Relaxed surfaces of Ba6ZrTaTi4N12 (P21/m)

Miller indices refer to the conventional cell with roughly a = 8.2 Å, b = 12.1 Å, c = 8.1 Å, beta = 90.1°. A slab's termination, or an adsorbate's site, needn't be the most stable one. Unless it was free, the lattice is the bulk crystal's, which may come from another functional.

A (100) slab (12 Ba, 24 N, 2 Ta, 8 Ti and 2 Zr atoms), relaxed in RPBE:
48
Lattice="8.1457 0 0 0 12.2432 0 0 0 21.3481" pbc="T T F"
Ba 3.039 7.105 7.739
Ba 3.039 11.26 7.739
Ba 3.055 3.061 7.841
Ba 7.139 7.084 7.787
Ba 7.139 11.28 7.787
Ba 7.118 3.061 7.901
N 1.025 9.182 8.033
N 1.043 0.964 8.2
N 5.067 1.003 8.181
N 5.067 5.118 8.181
N 1.043 5.157 8.2
N 5.083 9.182 8.162
Ti 1.026 0.981 10.018
Ti 5.082 0.982 9.995
Ti 1.026 5.14 10.018
Ti 5.082 5.14 9.995
Zr 1.025 9.182 10.013
Ta 5.083 9.182 10.045
N 7.12 0.977 10.586
N 1.075 3.061 10.609
N 5.036 3.061 10.597
N 7.12 5.144 10.586
N 5.083 7.145 10.641
N 5.083 11.22 10.641
N 3.062 1.023 10.707
N 3.062 5.098 10.707
N 7.07 9.182 10.739
N 1.025 7.099 10.762
N 3.109 9.182 10.751
N 1.025 11.266 10.762
Ta 3.062 3.061 11.303
Zr 7.12 3.061 11.335
Ti 7.119 7.103 11.33
Ti 7.119 11.262 11.33
Ti 3.063 7.104 11.353
Ti 3.063 11.261 11.353
N 7.102 7.086 13.148
N 7.102 11.279 13.148
N 3.062 3.061 13.186
N 3.078 7.125 13.167
N 3.078 11.24 13.167
N 7.12 3.061 13.315
Ba 1.028 9.182 13.447
Ba 5.09 9.182 13.507
Ba 1.006 0.963 13.561
Ba 5.106 0.984 13.609
Ba 5.106 5.138 13.609
Ba 1.006 5.159 13.561

A (100) slab with C added as an adsorbate (12 Ba, 1 C, 24 N, 2 Ta, 8 Ti and 2 Zr atoms), relaxed in RPBE with the first 30 atoms held:
49
Lattice="8.1457 0 0 0 12.2432 0 0 0 21.3481" pbc="T T F"
Ba 3.039 7.105 6.489
Ba 7.139 7.084 6.537
Ba 3.039 11.26 6.489
Ba 7.139 11.28 6.537
Ba 3.055 3.061 6.591
Ba 7.118 3.061 6.651
N 1.025 9.182 6.783
N 1.043 0.964 6.95
N 5.067 1.003 6.931
N 5.067 5.118 6.931
N 1.043 5.157 6.95
N 5.083 9.182 6.912
Ti 5.082 0.982 8.745
Ti 5.082 5.14 8.745
Ti 1.026 0.981 8.768
Ti 1.026 5.14 8.768
Zr 1.025 9.182 8.763
Ta 5.083 9.182 8.795
N 7.12 0.977 9.336
N 5.036 3.061 9.347
N 7.12 5.144 9.336
N 1.075 3.061 9.359
N 5.083 7.145 9.391
N 5.083 11.22 9.391
N 3.062 1.023 9.457
N 3.062 5.098 9.457
N 1.025 7.099 9.512
N 3.109 9.182 9.501
N 7.07 9.182 9.489
N 1.025 11.266 9.512
Ta 3.061 3.07 10.051
Zr 7.12 3.059 10.085
Ti 3.062 7.106 10.102
Ti 7.119 7.108 10.079
Ti 3.059 11.282 10.059
Ti 7.116 11.267 10.089
N 3.062 3.086 11.933
N 3.079 7.111 11.917
N 7.104 7.1 11.907
N 7.1 11.288 11.904
N 3.063 11.221 12.021
N 7.122 3.06 12.075
Ba 0.99 9.162 12.223
Ba 5.1 5.143 12.333
Ba 1.016 5.171 12.286
Ba 5.116 9.141 12.279
Ba 0.959 1.024 12.364
Ba 5.136 1.033 12.407
C 3.058 11.211 13.296
